Relaxed structures from a DFT study of Ru substituting for Al at the coincidence interface of RuAl(110) with Ti(0001)

They can include metastable forms and reference structures, such as a clean host or a free molecule. Learned potentials proposed many of the starting structures, and made any amorphous part.

A periodic cell (Al60Ru60Ti72), relaxed in r2SCAN with the first 38 atoms held:
192
Lattice="8.9482 4.2182 0 -2.9827 12.6547 0 -0.1492 -0.9537 22.2344" pbc="T T T"
Ti 2.856 1.254 19.24
Ti 2.778 13.701 19.25
Ti -0.05 1.439 19.283
Ti -1.22 3.969 19.327
Ti 4.975 8.47 19.323
Ti 6.72 10.925 19.283
Ti 3.974 11.203 19.319
Ti 5.659 13.474 19.33
Ti 6.041 5.853 19.366
Ti 3.259 6.085 19.406
Ti 0.498 6.358 19.377
Ti 2.273 8.807 19.404
Ti -0.477 9.043 19.405
Ti 7.348 3.346 19.546
Ti 4.458 3.516 19.536
Ti 1.592 3.727 19.467
Ti 1.17 11.446 19.471
Ti -1.696 11.624 19.53
Ru 5.856 7.551 21.419
Ru 5.816 11.782 21.43
Ru -0.094 3.385 21.458
Ru 2.894 3.369 21.535
Ru -0.136 7.584 21.454
Ru 2.866 7.565 21.456
Ru -0.166 11.747 21.544
Ru 2.815 11.728 21.479
Ru -0.139 -0.886 21.566
Ru 5.859 3.344 21.566
Al 1.38 1.241 21.705
Al 4.337 1.221 21.696
Al -1.605 5.46 21.748
Al 4.301 13.88 21.736
Al 4.407 5.44 21.793
Al 7.379 5.45 21.752
Al 1.424 5.458 21.792
Al -1.681 9.682 21.786
Al 1.304 9.677 21.804
Al 4.324 9.673 21.759
Ru 0.039 2.196 1.521
Ru 3.007 2.186 1.504
Al 1.525 4.3 1.507
Al 4.507 4.293 1.533
Al 7.481 4.294 1.541
Ru 0.026 6.406 1.54
Ru 6.012 6.413 1.547
Al -1.483 8.511 1.496
Al 1.514 8.515 1.503
Al 4.506 8.517 1.493
Al 7.49 8.52 1.487
Ru 5.988 10.623 1.532
Al -1.474 12.733 1.535
Al 1.505 12.728 1.515
Al 4.482 12.725 1.494
Ru 2.991 14.83 1.515
Ru 5.964 14.83 1.541
Ru 3.024 6.408 1.56
Ru 0.001 10.617 1.564
Ru 3.001 10.621 1.552
Ru 0.027 0.074 3.624
Al 1.523 2.187 3.647
Al 4.495 2.185 3.648
Ru 0.026 4.3 3.606
Ru 3.01 4.297 3.619
Ru 5.993 4.293 3.626
Ru 0.02 8.511 3.615
Ru 3.009 8.514 3.614
Ru 5.996 8.519 3.61
Ru 0.02 12.727 3.627
Ru 3.002 12.727 3.619
Ru 5.983 12.728 3.613
Al -1.465 6.406 3.666
Al 1.518 6.407 3.669
Al 4.511 6.407 3.673
Al 7.493 6.406 3.659
Al -1.481 10.618 3.675
Al 1.509 10.619 3.678
Al 4.499 10.62 3.671
Al 4.488 14.837 3.66
Al 1.514 4.3 5.699
Al 4.505 4.3 5.716
Al 7.496 4.299 5.714
Al -1.468 8.517 5.723
Al 1.518 8.518 5.725
Al 4.506 8.522 5.718
Al 7.496 8.52 5.71
Al -1.479 12.733 5.735
Al 1.503 12.731 5.721
Al 4.495 12.734 5.72
Ru 0.029 2.191 5.754
Ru 3.009 2.195 5.757
Ru 0.032 6.414 5.774
Ru 3.014 6.408 5.774
Ru 5.997 6.408 5.769
Ru 0.017 10.622 5.782
Ru 3.005 10.623 5.779
Ru 5.996 10.629 5.774
Ru 3.005 14.847 5.765
Ru 5.985 14.84 5.773
Al 1.512 2.182 7.836
Al 4.493 2.177 7.843
Ru 0.06 4.312 7.836
Ru 3.021 4.313 7.845
Ru 6.024 8.525 7.832
Ru 2.99 12.726 7.835
Ru 5.987 12.73 7.847
Ru -0.004 0.071 7.882
Ru 6.003 4.3 7.856
Al -1.447 6.414 7.892
Al 1.529 6.427 7.895
Al 4.514 6.432 7.869
Al 7.507 6.419 7.855
Ru 0.022 8.521 7.861
Ru 3.013 8.517 7.851
Al -1.486 10.623 7.902
Al 1.506 10.62 7.9
Al 4.504 10.62 7.888
Ru -0.001 12.725 7.853
Al 4.493 14.828 7.876
Al 4.567 8.505 9.825
Al 7.574 8.515 9.841
Al 1.457 12.732 9.839
Al 4.448 12.714 9.831
Al 1.56 4.316 9.867
Ti 4.538 4.316 9.86
Al 7.464 4.295 9.943
Al -1.49 8.507 9.873
Al 1.537 8.514 9.877
Al -1.516 12.726 9.883
Ru 2.997 2.187 10.042
Ru 0.065 2.206 10.07
Ru 3.055 6.458 10.136
Ru 6.044 6.453 10.083
Ru 2.964 14.804 10.079
Ru 0.056 6.415 10.193
Ru 0.003 10.631 10.215
Ru 3.004 10.615 10.178
Ru 6.006 10.591 10.171
Ru 5.945 14.798 10.173
Ti 4.394 2.003 12.08
Ti 1.529 2.176 12.115
Ti 7.605 6.565 12.093
Al 3.121 4.467 12.21
Ti 4.717 6.701 12.157
Ti 6.354 9.126 12.224
Ti 3.601 9.371 12.219
Ti 5.37 11.826 12.239
Ti 2.613 12.108 12.233
Ti 4.275 14.476 12.161
Ti -0.031 -0.119 12.345
Ti 0.24 4.743 12.298
Ti 1.886 6.972 12.346
Ti -0.853 7.264 12.329
Ti 0.91 9.706 12.316
Ti -1.853 9.995 12.295
Ti -0.164 12.317 12.27
Ti 6.031 4.294 12.411
Ti 0.057 1.515 14.535
Ti 5.525 13.428 14.541
Ti 2.728 13.714 14.51
Ti 2.884 1.223 14.552
Ti 4.486 3.59 14.591
Ti 1.725 3.822 14.551
Ti -1.133 4.017 14.58
Ti 6.205 5.954 14.591
Ti 3.357 6.083 14.608
Ti 4.983 8.439 14.586
Ti 2.211 8.668 14.629
Ti -0.602 8.934 14.595
Ti 6.656 10.805 14.593
Ti 3.869 11.054 14.559
Ti 1.081 11.314 14.619
Ti -1.712 11.566 14.647
Ti 7.397 3.352 14.651
Ti 0.507 6.371 14.694
Ti 4.336 1.971 16.976
Ti 1.47 2.19 16.986
Ti 7.581 6.612 17
Ti 4.788 6.853 17.017
Ti -0.799 7.388 17.031
Ti 6.478 9.246 17.01
Ti 3.676 9.509 17.003
Ti 0.884 9.727 17.039
Ti -1.919 9.95 17.044
Ti 5.326 11.845 16.98
Ti 2.512 12.059 17.008
Ti 4.211 14.394 17.01
Ti -0.131 -0.18 17.089
Ti 5.965 4.253 17.115
Ti 3.143 4.499 17.091
Ti 0.339 4.746 17.081
Ti 2.018 7.122 17.073
Ti -0.293 12.252 17.07

A periodic cell (Al59Ru61Ti72, net moment 2.2 μB), relaxed in r2SCAN with the first 38 atoms held:
192
Lattice="8.9482 4.2182 0 -2.9827 12.6547 0 -0.1492 -0.9537 22.2344" pbc="T T T"
Ti 2.856 1.254 19.24
Ti 2.778 13.701 19.25
Ti -0.05 1.439 19.283
Ti -1.22 3.969 19.327
Ti 4.975 8.47 19.323
Ti 6.72 10.925 19.283
Ti 3.974 11.203 19.319
Ti 5.659 13.474 19.33
Ti 6.041 5.853 19.366
Ti 3.259 6.085 19.406
Ti 0.498 6.358 19.377
Ti 2.273 8.807 19.404
Ti -0.477 9.043 19.405
Ti 7.348 3.346 19.546
Ti 4.458 3.516 19.536
Ti 1.592 3.727 19.467
Ti 1.17 11.446 19.471
Ti -1.696 11.624 19.53
Ru 5.856 7.551 21.419
Ru 5.816 11.782 21.43
Ru -0.094 3.385 21.458
Ru 2.894 3.369 21.535
Ru -0.136 7.584 21.454
Ru 2.866 7.565 21.456
Ru -0.166 11.747 21.544
Ru 2.815 11.728 21.479
Ru -0.139 -0.886 21.566
Ru 5.859 3.344 21.566
Al 1.38 1.241 21.705
Al 4.337 1.221 21.696
Al -1.605 5.46 21.748
Al 4.301 13.88 21.736
Al 4.407 5.44 21.793
Al 7.379 5.45 21.752
Al 1.424 5.458 21.792
Al -1.681 9.682 21.786
Al 1.304 9.677 21.804
Al 4.324 9.673 21.759
Ru 0.033 2.197 1.514
Ru 3.007 2.187 1.5
Al 1.525 4.3 1.512
Al 4.505 4.294 1.541
Al 7.479 4.293 1.544
Ru 0.026 6.406 1.539
Ru 6.011 6.409 1.549
Al -1.482 8.51 1.495
Al 1.512 8.515 1.504
Al 4.506 8.516 1.496
Al 7.492 8.52 1.49
Ru 5.988 10.62 1.532
Al -1.478 12.734 1.538
Al 1.504 12.727 1.521
Al 4.482 12.725 1.493
Ru 2.989 14.83 1.51
Ru 5.967 14.83 1.534
Ru 3.024 6.406 1.562
Ru 0.001 10.62 1.565
Ru 3.001 10.621 1.554
Ru 0.02 0.075 3.628
Al 1.501 2.188 3.616
Al 4.493 2.184 3.635
Ru 0.026 4.302 3.613
Ru 3.007 4.286 3.634
Ru 5.992 4.284 3.64
Ru 0.019 8.511 3.616
Ru 3.007 8.514 3.616
Ru 5.996 8.518 3.612
Ru 0.015 12.738 3.633
Ru 3.005 12.736 3.625
Ru 5.986 12.723 3.61
Al 4.506 14.836 3.629
Al -1.465 6.405 3.664
Al 1.52 6.404 3.671
Al 4.509 6.406 3.674
Al 7.491 6.405 3.661
Al -1.481 10.619 3.675
Al 1.507 10.621 3.678
Al 4.495 10.621 3.671
Ru 0.045 2.193 5.75
Al 1.518 4.308 5.72
Al 4.504 4.309 5.734
Al 7.486 4.305 5.737
Al -1.475 8.52 5.725
Al 1.512 8.522 5.723
Al 4.506 8.517 5.715
Al 7.5 8.517 5.716
Al -1.49 12.724 5.725
Al 1.504 12.725 5.715
Al 4.503 12.727 5.713
Ru 3.004 2.191 5.753
Ru 0.026 6.417 5.772
Ru 3.007 6.41 5.78
Ru 6.001 6.407 5.771
Ru 0.011 10.625 5.787
Ru 3.007 10.627 5.784
Ru 5.997 10.625 5.77
Ru 3.007 14.843 5.756
Ru 5.967 14.838 5.765
Ru 4.494 2.191 7.828
Ru 0.065 4.316 7.847
Ru 3.01 8.519 7.841
Ru 6.019 8.517 7.827
Ru -0.009 12.718 7.838
Ru 2.996 12.719 7.825
Ru 0.011 0.069 7.87
Al 1.516 2.19 7.854
Ru 3.019 4.316 7.865
Ru 5.995 4.301 7.878
Al -1.454 6.41 7.892
Al 1.515 6.438 7.898
Al 4.512 6.42 7.874
Al 7.517 6.426 7.851
Ru 0.014 8.521 7.862
Al -1.506 10.598 7.899
Al 1.502 10.613 7.899
Al 4.516 10.599 7.89
Ru 5.971 12.723 7.851
Al 4.49 14.839 7.883
Al 4.561 8.505 9.821
Al 7.552 8.501 9.833
Al 4.437 12.727 9.844
Al 1.455 12.755 9.832
Al 1.566 4.31 9.893
Al 4.511 4.309 9.925
Al 7.474 4.299 9.917
Al -1.495 8.505 9.876
Al 1.532 8.514 9.87
Al -1.516 12.733 9.879
Ru 0.05 2.201 10.074
Ru 2.984 2.195 10.072
Ru 6.038 6.437 10.076
Ru 3.048 6.459 10.139
Ru 2.982 14.829 10.104
Ru 0.043 6.401 10.195
Ru -0.003 10.632 10.199
Ru 2.994 10.622 10.162
Ru 5.997 10.595 10.171
Ru 5.947 14.802 10.178
Ti 4.401 2.016 12.1
Ti 1.5 2.191 12.118
Ti 7.566 6.571 12.098
Ti 4.706 6.748 12.154
Ti 6.362 9.157 12.211
Ti 3.618 9.4 12.22
Ti 5.402 11.857 12.245
Ti 2.631 12.124 12.209
Ti 4.29 14.454 12.201
Ti -0.046 -0.12 12.342
Ti 0.22 4.727 12.292
Ti 1.916 7 12.308
Ti -0.825 7.287 12.334
Ti 0.924 9.75 12.3
Ti -1.837 10.019 12.289
Ti -0.161 12.355 12.262
Ti 6.005 4.277 12.379
Ti 3.097 4.49 12.373
Ti 2.888 1.293 14.521
Ti 0.041 1.514 14.534
Ti 3.877 11.079 14.55
Ti 2.732 13.702 14.517
Ti 7.392 3.369 14.649
Ti 4.532 3.585 14.647
Ti 1.676 3.807 14.629
Ti -1.149 4.028 14.581
Ti 6.17 5.94 14.559
Ti 3.365 6.144 14.612
Ti 0.554 6.354 14.647
Ti 5 8.459 14.581
Ti 2.207 8.697 14.618
Ti -0.584 8.958 14.6
Ti 6.673 10.814 14.595
Ti 1.09 11.344 14.603
Ti -1.704 11.591 14.632
Ti 5.56 13.447 14.552
Ti 4.333 1.961 16.981
Ti 1.468 2.18 16.993
Ti 7.584 6.613 16.987
Ti 4.798 6.861 17.018
Ti -0.789 7.389 17.022
Ti 6.472 9.249 17.018
Ti 3.679 9.506 16.999
Ti 0.886 9.739 17.041
Ti -1.915 9.952 17.041
Ti 5.329 11.847 16.977
Ti 2.516 12.052 17.011
Ti 4.206 14.396 17.011
Ti -0.13 -0.189 17.096
Ti 5.977 4.255 17.116
Ti 3.145 4.495 17.119
Ti 0.334 4.758 17.081
Ti 2.009 7.129 17.065
Ti -0.291 12.255 17.064

A slab (Al59Ru61Ti72, net moment 24.7 μB), relaxed in r2SCAN with the first 38 atoms held:
192
Lattice="8.9482 4.2182 0 -2.9827 12.6547 0 0 0 32.91" pbc="T T F"
Ti -0.05 1.439 13.501
Ti 7.728 8.187 13.545
Ti 4.975 8.47 13.54
Ti 6.72 10.925 13.5
Ti 3.974 11.203 13.536
Ti 5.659 13.474 13.548
Ti 2.778 13.701 13.467
Ti -0.127 13.909 13.457
Ti 6.041 5.853 13.583
Ti 3.259 6.085 13.623
Ti 0.498 6.358 13.594
Ti 2.273 8.807 13.621
Ti -0.477 9.043 13.622
Ti 1.592 3.727 13.684
Ti 1.17 11.446 13.688
Ti -1.696 11.624 13.747
Ti 4.458 3.516 13.753
Ti 4.365 16.001 13.763
Ru 5.856 7.551 15.637
Ru 5.816 11.782 15.647
Ru -0.094 3.385 15.675
Ru -0.136 7.584 15.672
Ru 2.866 7.565 15.673
Ru 2.815 11.728 15.696
Ru 5.859 3.344 15.783
Ru 2.894 3.369 15.753
Ru -0.166 11.747 15.761
Ru 5.826 15.987 15.783
Al 1.38 1.241 15.922
Al 1.354 13.876 15.913
Al 4.407 5.44 16.011
Al 7.379 5.45 15.969
Al 1.424 5.458 16.01
Al -1.681 9.682 16.003
Al 1.304 9.677 16.021
Al 4.324 9.673 15.977
Al 7.343 9.678 15.965
Al 4.301 13.88 15.953
Ti 1.518 2.205 6.512
Ti 0.368 4.771 6.55
Ti 7.647 6.643 6.51
Ti 4.832 6.872 6.529
Ti 2.025 7.118 6.533
Ti -0.784 7.359 6.513
Ti 6.496 9.215 6.525
Ti 3.684 9.447 6.522
Ti 0.883 9.693 6.536
Ti -1.927 9.934 6.52
Ti 5.34 11.811 6.498
Ti 2.512 12.044 6.508
Ti -0.305 12.27 6.539
Ti 4.191 14.392 6.513
Ti 1.358 14.631 6.52
Ti 6.001 4.287 6.555
Ti 3.185 4.534 6.559
Ti 5.832 16.708 6.556
Ti 6.711 10.838 8.74
Ti 3.89 11.071 8.737
Ti 5.567 13.427 8.743
Ti 2.748 13.658 8.738
Ti 0.08 1.465 8.752
Ti 4.553 3.579 8.813
Ti 1.741 3.798 8.801
Ti 6.206 5.912 8.765
Ti 3.382 6.149 8.786
Ti 0.574 6.385 8.776
Ti 7.869 8.245 8.779
Ti 5.054 8.486 8.78
Ti 2.241 8.724 8.794
Ti -0.571 8.965 8.777
Ti 1.075 11.308 8.779
Ti -1.743 11.533 8.806
Ti -0.083 13.889 8.75
Ti 4.382 15.994 8.816
Ti 1.462 2.196 11.225
Ti 7.58 6.618 11.223
Ti 4.795 6.868 11.241
Ti -0.786 7.389 11.221
Ti 6.479 9.261 11.239
Ti 3.679 9.508 11.231
Ti 5.328 11.846 11.188
Ti 2.503 12.051 11.224
Ti 4.213 14.395 11.23
Ti 1.353 14.631 11.216
Ti 5.975 4.258 11.318
Ti 3.153 4.504 11.321
Ti 0.349 4.776 11.286
Ti 2.006 7.137 11.265
Ti 0.889 9.74 11.262
Ti -1.913 9.944 11.251
Ti -0.303 12.251 11.271
Ti 5.829 16.683 11.299
Al 7.341 7.564 17.949
Ru -0.114 1.239 17.972
Al 1.369 3.343 17.963
Al 4.357 3.337 17.99
Ru -0.125 5.448 17.988
Ru 2.873 5.45 18.011
Ru 5.862 5.455 17.998
Al -1.635 7.553 17.957
Al 1.362 7.557 17.962
Al 4.358 7.561 17.954
Ru -0.148 9.662 18.013
Ru 2.851 9.664 18
Ru 5.838 9.665 17.981
Al -1.629 11.776 17.993
Al 1.359 11.772 17.968
Al 4.332 11.769 17.953
Ru -0.127 13.884 17.955
Ru 2.841 13.875 17.965
Ru 5.813 13.875 17.992
Al 4.347 15.992 17.998
Al 1.369 1.226 20.093
Ru -0.123 3.337 20.083
Ru 2.85 3.338 20.081
Ru 5.841 3.337 20.095
Al 1.361 5.45 20.11
Al 4.358 5.449 20.114
Al 7.342 5.449 20.112
Ru -0.133 7.555 20.078
Ru 2.858 7.555 20.078
Ru 5.845 7.556 20.077
Al -1.633 9.662 20.113
Al 1.363 9.66 20.114
Al 4.348 9.664 20.11
Al 7.329 9.665 20.107
Ru -0.123 11.772 20.083
Ru 2.85 11.773 20.087
Ru 5.829 11.773 20.08
Al 1.36 13.884 20.091
Al 4.332 13.88 20.108
Ru 5.834 15.991 20.095
Ru -0.117 1.216 22.22
Al 1.367 3.337 22.199
Al 4.325 3.34 22.174
Ru -0.129 5.448 22.219
Ru 5.839 5.436 22.221
Ru 2.852 5.452 22.211
Al -1.625 7.558 22.189
Al 1.363 7.556 22.186
Al 4.352 7.554 22.188
Al 7.333 7.553 22.187
Ru -0.127 9.659 22.212
Ru 2.856 9.664 22.22
Ru 5.838 9.665 22.219
Al -1.599 11.771 22.174
Al 1.359 11.774 22.201
Al 4.342 11.777 22.189
Ru -0.128 13.883 22.205
Ru 2.844 13.896 22.22
Ru 5.835 13.895 22.221
Al 4.346 15.992 22.205
Al 1.383 1.243 24.305
Ru -0.118 3.341 24.299
Ru 2.885 3.344 24.309
Ru 5.842 3.339 24.342
Al 1.376 5.444 24.322
Al 4.341 5.46 24.298
Al 7.337 5.463 24.295
Ru -0.126 7.551 24.291
Ru 2.852 7.561 24.291
Ru 5.843 7.557 24.295
Al -1.616 9.652 24.298
Al 1.351 9.668 24.322
Al 4.344 9.664 24.326
Al 7.332 9.666 24.326
Ru -0.159 11.769 24.31
Ru 2.845 11.771 24.299
Ru 5.832 11.772 24.296
Al 1.344 13.87 24.306
Al 4.338 13.868 24.295
Ru 5.833 15.992 24.342
Ru -0.121 1.236 26.393
Al 1.389 3.365 26.39
Ru -0.109 5.448 26.415
Ru 5.847 5.45 26.393
Ru 2.902 5.457 26.416
Al -1.616 7.522 26.379
Al 1.363 7.556 26.382
Al 4.342 7.589 26.379
Al 7.337 7.572 26.38
Ru -0.175 9.654 26.416
Ru 2.835 9.663 26.415
Ru 5.837 9.664 26.416
Al 1.338 11.746 26.391
Al 4.337 11.758 26.38
Ru -0.128 13.883 26.422
Ru 2.848 13.876 26.393
Ru 5.827 13.879 26.393
Ru 4.346 15.992 26.393
Al 4.365 3.332 26.454
Al -1.639 11.779 26.455

A slab (Al59Ru61Ti72, net moment 24.7 μB), relaxed in r2SCAN with the first 38 atoms held:
192
Lattice="8.9482 4.2182 0 -2.9827 12.6547 0 0 0 32.91" pbc="T T F"
Ti -0.05 1.439 13.501
Ti 7.728 8.187 13.545
Ti 4.975 8.47 13.54
Ti 6.72 10.925 13.5
Ti 3.974 11.203 13.536
Ti 5.659 13.474 13.548
Ti 2.778 13.701 13.467
Ti -0.127 13.909 13.457
Ti 6.041 5.853 13.583
Ti 3.259 6.085 13.623
Ti 0.498 6.358 13.594
Ti 2.273 8.807 13.621
Ti -0.477 9.043 13.622
Ti 1.592 3.727 13.684
Ti 1.17 11.446 13.688
Ti -1.696 11.624 13.747
Ti 4.458 3.516 13.753
Ti 4.365 16.001 13.763
Ru 5.856 7.551 15.637
Ru 5.816 11.782 15.647
Ru -0.094 3.385 15.675
Ru -0.136 7.584 15.672
Ru 2.866 7.565 15.673
Ru 2.815 11.728 15.696
Ru 5.859 3.344 15.783
Ru 2.894 3.369 15.753
Ru -0.166 11.747 15.761
Ru 5.826 15.987 15.783
Al 1.38 1.241 15.922
Al 1.354 13.876 15.913
Al 4.407 5.44 16.011
Al 7.379 5.45 15.969
Al 1.424 5.458 16.01
Al -1.681 9.682 16.003
Al 1.304 9.677 16.021
Al 4.324 9.673 15.977
Al 7.343 9.678 15.965
Al 4.301 13.88 15.953
Ti 1.514 2.209 6.514
Ti 7.642 6.647 6.512
Ti 4.827 6.877 6.53
Ti 2.02 7.123 6.536
Ti -0.788 7.363 6.515
Ti 6.491 9.219 6.527
Ti 3.679 9.451 6.524
Ti 0.879 9.699 6.537
Ti -1.932 9.938 6.522
Ti 5.335 11.816 6.5
Ti 2.507 12.048 6.51
Ti -0.309 12.274 6.54
Ti 4.186 14.397 6.515
Ti 1.354 14.635 6.521
Ti 5.996 4.292 6.557
Ti 3.18 4.538 6.561
Ti 0.363 4.775 6.551
Ti 5.827 16.712 6.558
Ti 6.707 10.84 8.742
Ti 3.887 11.074 8.739
Ti 5.563 13.43 8.745
Ti 2.743 13.661 8.74
Ti 0.076 1.468 8.753
Ti 4.549 3.581 8.815
Ti 1.736 3.801 8.802
Ti 6.202 5.915 8.767
Ti 3.378 6.152 8.788
Ti 0.569 6.387 8.778
Ti 7.864 8.248 8.78
Ti 5.05 8.488 8.782
Ti 2.236 8.726 8.797
Ti -0.575 8.967 8.778
Ti 1.072 11.31 8.781
Ti -1.747 11.536 8.807
Ti -0.088 13.892 8.751
Ti 4.378 15.996 8.817
Ti 1.462 2.199 11.225
Ti 7.579 6.621 11.223
Ti 4.794 6.869 11.241
Ti -0.788 7.392 11.222
Ti 6.478 9.263 11.239
Ti 3.678 9.511 11.231
Ti 5.326 11.849 11.19
Ti 2.502 12.053 11.225
Ti 4.213 14.398 11.231
Ti 1.352 14.633 11.218
Ti 5.974 4.26 11.32
Ti 3.151 4.506 11.323
Ti 0.346 4.778 11.287
Ti 2.005 7.138 11.266
Ti 0.887 9.742 11.263
Ti -1.913 9.947 11.252
Ti -0.303 12.253 11.271
Ti 5.828 16.685 11.3
Al 7.341 7.563 17.948
Ru -0.112 1.24 17.972
Al 1.373 3.344 17.97
Al 4.355 3.336 17.993
Ru -0.125 5.45 17.99
Ru 2.873 5.451 18.012
Ru 5.861 5.454 17.997
Al -1.633 7.555 17.956
Al 1.362 7.557 17.965
Al 4.356 7.561 17.952
Ru -0.148 9.662 18.01
Ru 2.85 9.664 17.997
Ru 5.841 9.666 17.977
Al -1.627 11.776 17.994
Al 1.355 11.771 17.976
Al 4.332 11.768 17.953
Ru -0.127 13.882 17.957
Ru 2.84 13.872 17.967
Ru 5.81 13.876 17.988
Al 4.347 15.992 17.999
Al 1.373 1.228 20.094
Ru -0.125 3.341 20.081
Ru 2.856 3.337 20.092
Ru 5.839 3.335 20.095
Al 7.341 5.449 20.102
Al 1.364 5.451 20.114
Al 4.355 5.45 20.115
Ru -0.135 7.561 20.084
Ru 2.86 7.562 20.083
Ru 5.845 7.557 20.074
Al -1.642 9.662 20.099
Al 1.36 9.661 20.11
Al 4.357 9.662 20.092
Al 7.331 9.668 20.106
Ru -0.131 11.767 20.096
Ru 2.853 11.765 20.091
Ru 5.83 11.771 20.079
Al 1.359 13.881 20.097
Al 4.332 13.879 20.104
Ru 5.836 15.993 20.093
Ru -0.127 1.232 22.207
Al 1.361 3.343 22.193
Al 4.347 3.334 22.196
Ru 5.843 5.447 22.211
Ru -0.134 5.453 22.222
Ru 2.861 5.452 22.222
Al -1.624 7.556 22.192
Al 1.362 7.555 22.193
Al 4.349 7.556 22.189
Al 7.327 7.558 22.19
Ru -0.125 9.665 22.219
Ru 2.85 9.664 22.218
Ru 5.828 9.665 22.211
Al -1.619 11.775 22.199
Al 1.364 11.775 22.201
Al 4.346 11.775 22.195
Ru -0.133 13.88 22.216
Ru 2.857 13.878 22.219
Ru 5.843 13.882 22.211
Al 4.35 15.991 22.199
Al 1.342 1.259 24.312
Ru -0.135 3.346 24.296
Ru 2.855 3.339 24.296
Ru 5.846 3.333 24.299
Al 1.364 5.438 24.305
Al 4.37 5.42 24.315
Al 7.331 5.448 24.311
Ru -0.133 7.542 24.314
Ru 2.857 7.541 24.312
Ru 5.828 7.545 24.294
Al 7.303 9.644 24.315
Al -1.628 9.666 24.319
Al 4.352 9.664 24.32
Ru -0.131 11.79 24.318
Ru 2.857 11.788 24.319
Ru 5.836 11.773 24.294
Al 1.362 13.895 24.3
Al 4.37 13.906 24.313
Ru 5.848 16.005 24.299
Ru 1.362 9.664 24.38
Ru -0.14 1.233 26.416
Al 1.364 3.331 26.377
Al 4.345 3.347 26.378
Ru 5.853 5.443 26.417
Ru -0.115 5.462 26.392
Ru 2.849 5.46 26.393
Al -1.644 7.543 26.396
Al 4.369 7.54 26.398
Al 1.364 7.59 26.423
Al 7.331 7.568 26.384
Ru -0.181 9.665 26.44
Ru 2.906 9.662 26.441
Ru 5.836 9.659 26.415
Al 1.361 11.736 26.429
Al -1.642 11.788 26.405
Al 4.369 11.785 26.399
Ru -0.121 13.871 26.39
Ru 2.839 13.867 26.39
Ru 5.836 13.887 26.414
Al 4.345 15.98 26.387
